Relaxed surfaces of La5Ti3Al3O18 (C2/m)

Miller indices refer to the conventional cell with roughly a = 9.4 Å, b = 16.2 Å, c = 9.4 Å, beta = 109.5°. A slab's termination, or an adsorbate's site, needn't be the most stable one. Unless it was free, the lattice is the bulk crystal's, which may come from another functional.

A (11-1) slab (12 Al, 20 La, 72 O and 12 Ti atoms), relaxed in r2SCAN with the first 47 atoms held:
116
Lattice="9.4049 0 0 3.141 10.4053 0 0 0 29.4006" pbc="T T F"
O 7.875 4.694 12.258
O 9.376 9.913 12.417
La 2.4 2.107 12.511
O 3.243 4.938 12.492
La 3.922 7.333 12.533
O 8.566 7.378 12.509
O 4.872 10.107 12.556
O 6.92 2.193 12.666
Ti 8.629 3.072 13.067
Ti 10.2 8.274 13.067
O 10.338 3.951 13.468
O 4.611 1.206 13.642
La 5.453 4.037 13.623
O 6.123 6.441 13.578
La 7.073 9.216 13.601
O 11.834 9.171 13.625
O 11.024 6.636 13.716
O 9.383 1.449 13.875
Al 2.339 4.962 14.218
Al 3.918 10.178 14.208
O 3.225 3.289 14.647
O 4.746 8.507 14.645
La 7.092 0.723 14.754
O 7.889 3.434 14.797
O 9.487 8.771 14.824
O 3.833 5.932 14.922
O 2.295 0.72 14.961
Al 3.919 1.655 15.373
Ti 5.572 6.832 15.413
O 5.556 2.534 15.787
O 7.049 7.94 15.785
La 2.395 7.789 15.923
La 0.843 2.589 15.978
O 1.631 4.958 15.991
O 6.084 5.124 16.018
O 3.11 10.174 15.981
O 4.646 0.061 16.12
Ti 7.098 3.597 16.507
Ti 8.609 8.69 16.561
O 7.921 1.821 16.948
O 9.623 7.163 17.049
O 3.193 2.114 17.087
La 3.908 4.498 17.145
O 4.672 7.329 17.077
La 5.459 9.698 17.09
O 8.659 4.347 17.283
O 10.152 9.753 17.281
O 5.753 0.939 7.635
O 7.237 5.859 7.792
O 3.388 7.222 7.939
O 1.94 2.646 8.005
La 2.424 4.937 8.112
Ti 7.178 0.708 8.636
O 8.483 1.988 8.698
Al 8.69 5.899 8.691
O 10.187 6.819 8.683
La 5.6 6.876 8.943
La 3.94 1.637 8.983
O 4.501 4.055 9.009
O 10.763 9.382 8.963
O 9.455 4.376 9.152
O 6.5 9.175 9.175
Ti 0.776 2.497 9.443
Ti 2.413 7.824 9.352
O 1.679 0.948 10.04
O 6.269 1.193 10.178
La 7.085 3.571 10.242
O 3.003 6.028 10.158
O 7.957 6.408 10.243
O 3.954 8.573 10.245
La 8.662 8.775 10.319
O 2.269 3.541 10.451
Ti 5.427 9.675 10.668
Al 3.931 4.474 10.777
O 5.568 5.442 11.113
O 4.018 0.292 11.211
O 9.279 2.738 11.285
O 10.857 7.824 11.274
O 4.693 2.883 11.481
La 10.244 5.419 11.455
O 6.24 8.045 11.546
Al 5.496 1.2 11.95
Al 7.072 6.387 11.948
Ti 10.175 5.461 17.621
Al 8.67 0.25 17.67
O 0.886 1.183 18.031
O 2.492 6.348 18.063
O 6.135 3.53 18.231
La 5.356 1.171 18.304
O 7.722 8.743 18.258
O 3.123 9.045 18.439
O 1.579 3.817 18.476
Al 2.345 2.084 18.97
Al 3.955 7.299 18.99
O 3.164 0.379 19.278
O 7.977 0.738 19.361
O 4.609 5.57 19.448
O 9.574 5.962 19.391
La 8.721 3.085 19.538
La 10.319 8.285 19.45
O 3.88 3.05 19.608
O 5.367 8.347 19.767
Ti 5.583 4.027 19.909
Ti 7.1 8.979 19.927
O 8.754 10.129 20.304
O 7.151 4.875 20.444
O 1.231 2.107 20.466
O 2.773 7.343 20.457
La 2.215 5.027 20.62
La 3.78 10.229 20.608
O 6.398 2.381 20.673
Al 8.468 5.951 20.834
O 8.027 7.653 20.844
Al 6.943 0.727 20.893
O 9.675 5.055 21.713
O 11.3 10.341 21.804

A (10-1) slab (18 Al, 30 La, 108 O and 18 Ti atoms), relaxed in r2SCAN:
174
Lattice="10.869 0 0 0 16.2957 0 0 0 27.1854" pbc="T T F"
O 2.961 0 7.742
O 5.442 8.148 7.706
O 5.099 2.803 7.815
O 3.075 5.116 7.801
O 3.075 11.179 7.801
O 5.099 13.492 7.815
La 2.826 2.783 8.019
La 5.382 5.348 8.028
La 5.382 10.948 8.028
La 2.826 13.512 8.019
La 5.303 0 8.255
Ti 5.574 8.148 9.441
O 6.81 1.339 9.486
O 1.248 1.428 9.524
O 1.203 6.753 9.497
O 1.203 9.543 9.497
O 1.248 14.868 9.524
O 6.81 14.956 9.486
Ti 2.483 0 9.556
O 1.36 3.942 9.594
O 6.828 4.151 9.56
Ti 2.592 5.607 9.577
O 6.86 6.678 9.576
O 6.86 9.618 9.576
Ti 2.592 10.689 9.577
O 6.828 12.145 9.56
O 1.36 12.354 9.594
Al 5.554 2.745 9.702
O 4.207 6.642 9.717
O 4.207 9.653 9.717
Al 5.554 13.551 9.702
O 3.989 1.41 9.765
O 3.989 14.886 9.765
Ti 8.109 0 9.948
O 4.143 4.021 9.93
Ti 10.82 8.148 9.885
O 4.143 12.274 9.93
O 9.513 1.394 10.035
Al 10.816 2.746 9.972
Al 8.17 5.393 9.986
O 9.454 6.767 10.046
O 9.454 9.528 10.046
Al 8.17 10.903 9.986
Al 10.816 13.55 9.972
O 9.513 14.902 10.035
O 9.527 4.084 10.051
O 9.527 12.211 10.051
O 2.373 0 11.628
La 2.802 2.778 11.597
O 5.71 2.811 11.64
O 2.487 5.343 11.633
O 5.715 8.148 11.642
O 2.487 10.953 11.633
La 2.802 13.517 11.597
O 5.71 13.485 11.64
O 7.933 0 11.704
La 10.802 0 11.701
O 0.292 2.713 11.742
La 8.122 2.772 11.691
La 0.057 5.406 11.66
La 5.331 5.528 11.661
O 0.223 8.148 11.662
La 8.108 8.148 11.726
La 5.331 10.767 11.661
La 0.057 10.89 11.66
La 8.122 13.524 11.691
O 0.292 13.583 11.742
O 7.86 5.384 11.759
O 7.86 10.912 11.759
O 9.542 1.352 13.382
O 3.962 1.47 13.408
O 4.063 4.091 13.357
O 9.51 4.077 13.412
O 9.545 6.743 13.35
O 9.545 9.553 13.35
O 4.063 12.205 13.357
O 9.51 12.218 13.412
O 3.962 14.826 13.408
O 9.542 14.943 13.382
Ti 2.798 0 13.469
O 4.101 6.731 13.499
O 4.101 9.565 13.499
Al 0.001 2.744 13.593
Ti 5.436 2.678 13.593
Al 2.709 5.462 13.552
Al 8.162 5.462 13.633
Ti 0.001 8.148 13.593
Ti 5.436 8.148 13.593
Al 2.709 10.834 13.552
Al 8.162 10.834 13.633
Al 0.001 13.552 13.593
Ti 5.436 13.618 13.593
Ti 8.074 0 13.716
O 6.77 6.731 13.687
O 6.77 9.565 13.687
O 1.33 1.352 13.803
O 6.909 1.47 13.777
O 1.362 4.077 13.774
O 6.808 4.091 13.828
O 1.327 6.743 13.835
O 1.327 9.553 13.835
O 1.362 12.218 13.774
O 6.808 12.205 13.828
O 6.909 14.826 13.777
O 1.33 14.943 13.803
O 10.579 2.713 15.443
O 3.011 5.384 15.426
O 3.011 10.912 15.426
O 10.579 13.583 15.443
La 0.069 0 15.484
O 2.939 0 15.482
La 2.749 2.772 15.495
O 5.162 2.811 15.545
La 10.815 5.406 15.526
La 5.54 5.528 15.524
La 2.764 8.148 15.459
O 5.156 8.148 15.543
O 10.649 8.148 15.524
La 5.54 10.767 15.524
La 10.815 10.89 15.526
La 2.749 13.524 15.495
O 5.162 13.485 15.545
O 8.499 0 15.558
La 8.07 2.778 15.588
O 8.385 5.343 15.552
O 8.385 10.953 15.552
La 8.07 13.517 15.588
O 1.345 4.084 17.134
O 1.418 6.767 17.139
O 1.418 9.528 17.139
O 1.345 12.211 17.134
Ti 2.763 0 17.238
O 1.359 1.394 17.15
Al 0.056 2.746 17.214
Al 2.701 5.393 17.199
Al 2.701 10.903 17.199
Al 0.056 13.55 17.214
O 1.359 14.902 17.15
O 6.729 4.021 17.255
Ti 0.052 8.148 17.3
O 6.729 12.274 17.255
O 6.883 1.41 17.421
O 6.883 14.886 17.421
Al 5.318 2.745 17.483
O 6.665 6.642 17.468
O 6.665 9.653 17.468
Al 5.318 13.551 17.483
Ti 8.389 0 17.63
O 9.512 3.942 17.591
O 4.043 4.151 17.625
Ti 8.279 5.607 17.609
O 4.011 6.678 17.609
O 4.011 9.618 17.609
Ti 8.279 10.689 17.609
O 4.043 12.145 17.625
O 9.512 12.354 17.591
O 4.062 1.339 17.699
O 9.624 1.428 17.661
O 9.669 6.753 17.688
Ti 5.297 8.148 17.745
O 9.669 9.543 17.688
O 9.624 14.868 17.661
O 4.062 14.956 17.699
La 5.569 0 18.93
La 8.045 2.783 19.166
La 5.49 5.348 19.157
La 5.49 10.948 19.157
La 8.045 13.512 19.166
O 7.911 0 19.444
O 5.772 2.803 19.37
O 7.796 5.116 19.384
O 7.796 11.179 19.384
O 5.772 13.492 19.37
O 5.429 8.148 19.48

A (11-1) slab (12 Al, 20 La, 72 O and 12 Ti atoms), relaxed in r2SCAN with the first 46 atoms held:
116
Lattice="9.4049 0 0 3.141 10.4053 0 0 0 29.4101" pbc="T T F"
O 9.376 9.913 12.249
La 2.4 2.107 12.343
O 3.243 4.938 12.324
O 8.566 7.378 12.341
La 3.922 7.333 12.365
O 4.872 10.107 12.388
O 6.92 2.193 12.498
Ti 8.629 3.072 12.899
Ti 10.2 8.274 12.899
O 10.338 3.951 13.3
O 6.123 6.441 13.41
La 7.073 9.216 13.433
O 4.611 1.206 13.474
La 5.453 4.037 13.455
O 11.024 6.636 13.549
O 11.834 9.171 13.457
O 9.383 1.449 13.708
Al 3.918 10.178 14.04
Al 2.339 4.962 14.051
O 3.225 3.289 14.479
O 4.746 8.507 14.477
La 7.092 0.723 14.586
O 7.889 3.434 14.629
O 9.487 8.771 14.656
O 2.295 0.72 14.793
O 3.833 5.932 14.754
Al 3.919 1.655 15.205
Ti 5.572 6.832 15.245
O 5.556 2.534 15.619
O 7.049 7.94 15.617
La 0.843 2.589 15.81
O 1.631 4.958 15.823
La 2.395 7.789 15.755
O 3.11 10.174 15.813
O 6.084 5.124 15.85
O 4.646 0.061 15.952
Ti 7.098 3.597 16.339
Ti 8.609 8.69 16.393
O 7.921 1.821 16.78
O 3.193 2.114 16.919
O 9.623 7.163 16.882
O 4.672 7.329 16.909
La 5.459 9.698 16.922
La 3.908 4.498 16.977
O 8.659 4.347 17.115
O 10.152 9.753 17.113
O 5.816 0.94 7.495
O 7.278 5.818 7.634
Ti 7.24 0.692 8.498
O 8.59 1.936 8.506
Al 8.728 5.859 8.546
O 10.146 6.878 8.675
O 10.776 9.36 8.821
La 4.099 1.757 8.904
La 5.658 6.741 8.866
O 4.869 3.952 8.981
O 6.508 9.093 8.975
O 9.295 4.321 9.19
Ti 11.657 7.727 9.44
Ti 10.092 2.554 9.524
O 1.783 0.996 9.556
O 3.222 6.127 9.799
O 3.943 8.633 9.823
O 6.291 1.196 10.02
La 6.988 3.602 10.024
O 2.311 3.516 10.116
O 7.881 6.448 10.053
La 8.58 8.792 10.118
Ti 5.414 9.679 10.396
Al 3.932 4.488 10.525
O 4.011 0.288 10.976
O 5.575 5.438 11.006
O 9.406 2.525 11.149
O 10.951 7.786 11.1
O 4.634 2.847 11.321
La 10.233 5.393 11.302
O 6.184 8.045 11.319
Al 5.494 1.197 11.817
Al 7.063 6.391 11.809
O 7.932 4.682 12.018
Al 8.652 0.253 17.522
Ti 10.167 5.467 17.487
O 0.878 1.187 17.819
O 2.457 6.419 17.859
O 6.219 3.469 18.036
La 5.388 1.164 18.122
O 7.847 8.875 18.061
O 1.599 3.842 18.246
O 3.063 9.036 18.258
Al 2.313 2.096 18.729
Al 3.923 7.297 18.658
O 3.131 0.408 19.058
O 4.653 5.576 19.077
O 7.936 0.774 19.173
O 9.572 5.984 19.23
O 3.87 2.993 19.337
O 5.42 8.241 19.281
La 10.303 8.307 19.268
La 8.58 3.126 19.351
Ti 7.015 9.234 20.038
Ti 5.368 3.929 20.054
O 1.223 2.215 20.239
O 8.78 10.117 20.196
O 7.025 4.997 20.382
O 3.074 7.292 20.369
La 3.914 10.283 20.498
O 6.426 2.37 20.566
La 2.241 4.803 20.555
Al 6.986 0.713 20.749
Al 8.485 5.934 20.658
O 7.859 7.571 20.731
La 5.414 6.826 21.179
O 4.505 4.624 21.498
O 9.632 4.985 21.541
O 5.953 9.357 21.477
O 11.347 10.278 21.602

A (111) slab (12 Al, 20 La, 72 O and 12 Ti atoms), relaxed in r2SCAN with the first 46 atoms held:
116
Lattice="9.4049 0 0 3.1616 13.9951 0 0 0 25.997" pbc="T T F"
O 11.761 13.494 11.118
O 6.92 3.333 11.238
O 3.873 10.173 11.234
La 2.4 3.168 11.302
O 5.556 6.471 11.319
La 10.248 6.668 11.29
La 8.635 10.19 11.282
La 7.107 13.611 11.286
O 6.223 0.698 11.897
O 3.193 7.703 11.911
O 1.77 0.648 12.058
Al 5.515 2.453 12.139
O 9.383 4.432 12.137
Al 3.919 5.943 12.135
O 6.332 11.269 12.132
O 7.921 7.526 12.183
Al 2.384 9.46 12.153
Ti 10.285 12.977 12.165
O 4.611 4.168 12.347
O 10.835 11.106 12.306
O 4.021 1.626 13.006
La 7.092 5.205 12.975
O 2.295 5.409 13.006
O 10.271 8.586 12.991
La 5.475 8.791 13.022
O 8.546 12.369 12.991
O 7.956 9.828 13.65
O 1.731 2.889 13.691
Ti 2.282 1.018 13.832
Al 10.182 4.535 13.844
O 4.646 6.469 13.814
O 6.235 2.726 13.865
Al 8.647 8.052 13.862
O 3.183 9.564 13.86
Al 7.052 11.542 13.858
O 10.797 13.347 13.939
O 9.373 6.292 14.086
O 6.344 13.297 14.1
La 5.459 0.385 14.711
La 3.932 3.805 14.715
La 2.318 7.327 14.707
O 7.011 7.524 14.678
La 10.166 10.827 14.695
O 8.693 3.822 14.763
O 5.646 10.662 14.759
O 0.805 0.501 14.879
O 3.912 0.898 7.513
La 5.551 13.317 7.912
O 2.417 9.422 7.99
O 10.063 13.16 8.147
O 3.365 3.873 8.344
O 9.454 10.457 8.645
Al 3.617 2.13 8.665
O 1.869 6.904 8.721
Ti 10.346 8.779 8.749
O 3.349 13.814 8.689
O 7.567 3.309 8.798
O 5.907 6.972 8.828
O 4.637 10.761 8.751
Al 8.862 12.104 8.782
Al 2.315 5.191 8.944
O 7.16 12.17 9.088
La 11.814 11.647 9.198
La 7.157 1.09 9.474
La 4.007 8.213 9.458
O 2.327 1.315 9.587
La 5.623 4.634 9.567
O 8.722 8.04 9.622
O 10.33 4.429 9.659
O 4.742 2.221 10.118
Ti 7.087 7.351 10.224
Ti 8.608 3.825 10.259
O 7.847 5.601 10.272
O 5.005 12.766 10.34
O 3.272 5.449 10.434
Ti 0.73 0.398 10.455
O 9.266 2.038 10.498
O 6.289 9.16 10.52
O 10.952 9.154 10.454
Ti 5.343 10.923 10.452
O 9.294 12.398 10.515
O 3.272 1.597 15.482
Ti 7.223 3.072 15.545
O 1.615 4.841 15.543
O 6.277 4.835 15.477
O 3.3 11.957 15.499
Ti 11.837 13.597 15.542
O 9.294 8.546 15.563
O 7.562 1.23 15.657
O 4.719 8.394 15.725
Ti 3.958 10.17 15.738
Ti 5.479 6.644 15.773
O 7.825 11.774 15.879
O 2.236 9.566 16.338
O 3.844 5.955 16.375
La 6.944 9.361 16.43
O 10.239 12.68 16.41
La 8.56 5.782 16.539
La 5.409 12.906 16.523
La 0.752 2.348 16.799
O 5.406 1.826 16.909
Al 10.251 8.804 17.053
Al 3.704 1.891 17.215
O 7.929 3.234 17.246
Ti 2.22 5.216 17.248
O 6.659 7.023 17.169
O 5 10.686 17.199
O 9.217 0.181 17.308
O 10.698 7.091 17.276
Al 8.95 11.865 17.332
O 3.112 3.538 17.352
O 9.202 10.123 17.653
O 2.503 0.835 17.85
O 10.15 4.573 18.007
La 7.015 0.678 18.085
O 8.655 13.098 18.484

A (010) slab (12 Al, 20 La, 72 O and 12 Ti atoms), relaxed in r2SCAN with the first 48 atoms held:
116
Lattice="9.3931 0 0 3.1062 8.8663 0 0 0 31.9385" pbc="T T F"
O 4.108 1.22 13.128
O 8.638 1.288 13.063
O 2.281 3.318 13.131
O 10.218 5.548 13.131
O 3.861 7.579 13.063
O 8.392 7.647 13.128
O 6.86 3.254 13.184
O 5.639 5.612 13.184
Ti 4.697 0 14.549
O 6.333 0.998 14.549
Ti 7.832 2.15 14.549
La 4.66 3.275 14.549
O 9.206 3.53 14.549
Ti 1.553 4.433 14.549
O 3.293 5.336 14.549
La 7.84 5.591 14.549
Ti 4.667 6.717 14.549
O 6.166 7.868 14.549
O 6.86 3.254 15.914
O 5.639 5.612 15.914
O 4.108 1.22 15.971
O 8.638 1.288 16.035
O 2.281 3.318 15.968
O 10.218 5.548 15.968
O 3.861 7.579 16.035
O 8.392 7.647 15.971
Ti 0 0 17.183
Al 3.124 2.207 17.243
Al 9.375 6.659 17.243
La 6.263 1.103 17.316
La 9.42 3.348 17.277
O 4.564 3.52 17.298
Al 6.25 4.433 17.278
O 7.935 5.347 17.298
La 3.079 5.518 17.277
La 6.237 7.763 17.316
O 1.702 0.943 17.385
O 10.798 7.923 17.385
O 4.049 1.213 18.631
O 2.217 3.232 18.583
O 6.897 3.22 18.616
O 5.602 5.646 18.616
O 10.282 5.634 18.583
O 8.45 7.653 18.631
O 8.729 1.201 18.663
O 3.77 7.665 18.663
O 9.244 3.49 19.862
O 3.255 5.376 19.862
O 2.493 3.065 7.99
O 10.059 5.725 7.96
O 3.754 8.028 8.102
O 6.79 3.532 8.151
O 6.207 0.868 8.89
Ti 1.596 4.403 8.874
O 6.351 7.963 8.926
La 1.518 1.147 9.1
La 7.935 5.384 9.094
O 3.286 5.511 9.082
La 11.063 7.658 9.072
Al 7.608 2.299 9.198
O 9.288 3.315 9.154
La 4.679 3.436 9.157
Al 4.667 6.866 9.16
Al 4.72 0.006 9.413
O 8.634 1.012 10.067
O 5.684 5.606 10.125
O 3.975 1.275 10.396
O 10.261 5.605 10.518
O 8.507 7.67 10.492
O 2.236 3.349 10.559
O 3.966 7.631 10.609
O 6.946 3.074 10.672
O 1.64 1.024 11.668
O 4.58 3.566 11.746
O 7.893 5.359 11.735
O 10.855 7.889 11.704
La 9.478 3.368 11.847
La 3.018 5.492 11.848
Al 9.384 6.634 11.85
Al 3.112 2.254 11.851
Al 6.28 4.383 11.856
La 6.223 7.725 11.907
La 6.309 1.063 11.957
Ti 3.13 8.828 11.961
O 6.37 0.889 19.904
O 6.117 7.97 19.851
Al 7.801 8.857 19.94
La 1.546 1.096 20.027
Al 7.761 2.25 20.031
La 4.699 3.343 20.023
La 7.834 5.483 20.013
Al 4.67 6.699 20.033
Ti 1.56 4.427 20.149
La 11.011 7.746 20.05
O 8.695 1.187 21.209
O 5.622 5.659 21.23
O 10.194 5.695 21.214
O 4.018 1.173 21.314
O 2.317 3.177 21.279
O 6.786 3.191 21.287
O 8.34 7.665 21.303
O 3.884 7.808 21.309
O 10.783 7.934 22.512
O 7.903 5.369 22.606
Ti 9.226 0.314 22.695
Ti 3.238 2.131 22.746
Ti 6.087 4.694 22.719
Ti 9.229 6.735 22.673
O 1.639 0.957 22.794
O 4.699 3.352 22.826
La 6.228 7.815 22.914
La 6.223 1.086 22.987
O 8.312 1.202 23.901
O 5.589 5.87 23.913
O 8.51 7.73 23.925
O 3.965 1.08 23.959
